Relaxed crystal structures

HoO (Fm-3m), relaxed in r2SCAN:
{"group": "Fm-3m", "cell": {"a": 4.758}, "sites": [["Ho", "4a", 0, 0, 0], ["O", "4b", 0.5, 0.5, 0.5]]}

Ho6Hf2N7 (Fm-3m), relaxed in r2SCAN:
{"group": "Fm-3m", "cell": {"a": 9.515}, "sites": [["Ho", "24e", 0.2539, 0, 0], ["Hf", "8c", 0.25, 0.25, 0.25], ["N", "24d", 0, 0.25, 0.25], ["N", "4b", 0.5, 0.5, 0.5]]}

Ho6Lu2N7 (Fm-3m), relaxed in r2SCAN:
{"group": "Fm-3m", "cell": {"a": 9.669}, "sites": [["Ho", "24e", 0.2548, 0, 0], ["Lu", "8c", 0.25, 0.25, 0.25], ["N", "24d", 0, 0.25, 0.25], ["N", "4b", 0.5, 0.5, 0.5]]}

Ho6Bi2ON (Fm-3m), relaxed in r2SCAN:
{"group": "Fm-3m", "cell": {"a": 9.528}, "sites": [["Ho", "24e", 0.2519, 0, 0], ["Bi", "8c", 0.25, 0.25, 0.25], ["O", "4a", 0, 0, 0], ["N", "4b", 0.5, 0.5, 0.5]]}

Ho3BiN (Pm-3m), relaxed in r2SCAN:
{"group": "Pm-3m", "cell": {"a": 4.775}, "sites": [["Ho", "3c", 0, 0.5, 0.5], ["Bi", "1a", 0, 0, 0], ["N", "1b", 0.5, 0.5, 0.5]]}

Ho3HfN4 (Pm-3m), relaxed in r2SCAN:
{"group": "Pm-3m", "cell": {"a": 4.755}, "sites": [["Ho", "3c", 0, 0.5, 0.5], ["Hf", "1a", 0, 0, 0], ["N", "1b", 0.5, 0.5, 0.5], ["N", "3d", 0.5, 0, 0]]}

Ho3TaN4 (Pm-3m), relaxed in r2SCAN:
{"group": "Pm-3m", "cell": {"a": 4.711}, "sites": [["Ho", "3c", 0, 0.5, 0.5], ["Ta", "1a", 0, 0, 0], ["N", "1b", 0.5, 0.5, 0.5], ["N", "3d", 0.5, 0, 0]]}

Ho3WN4 (Pm-3m), relaxed in r2SCAN:
{"group": "Pm-3m", "cell": {"a": 4.713}, "sites": [["Ho", "3c", 0, 0.5, 0.5], ["W", "1a", 0, 0, 0], ["N", "1b", 0.5, 0.5, 0.5], ["N", "3d", 0.5, 0, 0]]}

Ho3WN4 (Fm-3m), no spin, relaxed in r2SCAN:
{"group": "Fm-3m", "cell": {"a": 9.401}, "sites": [["Ho", "24d", 0, 0.25, 0.25], ["W", "4a", 0, 0, 0], ["W", "4b", 0.5, 0.5, 0.5], ["N", "24e", 0.2303, 0, 0], ["N", "8c", 0.25, 0.25, 0.25]]}
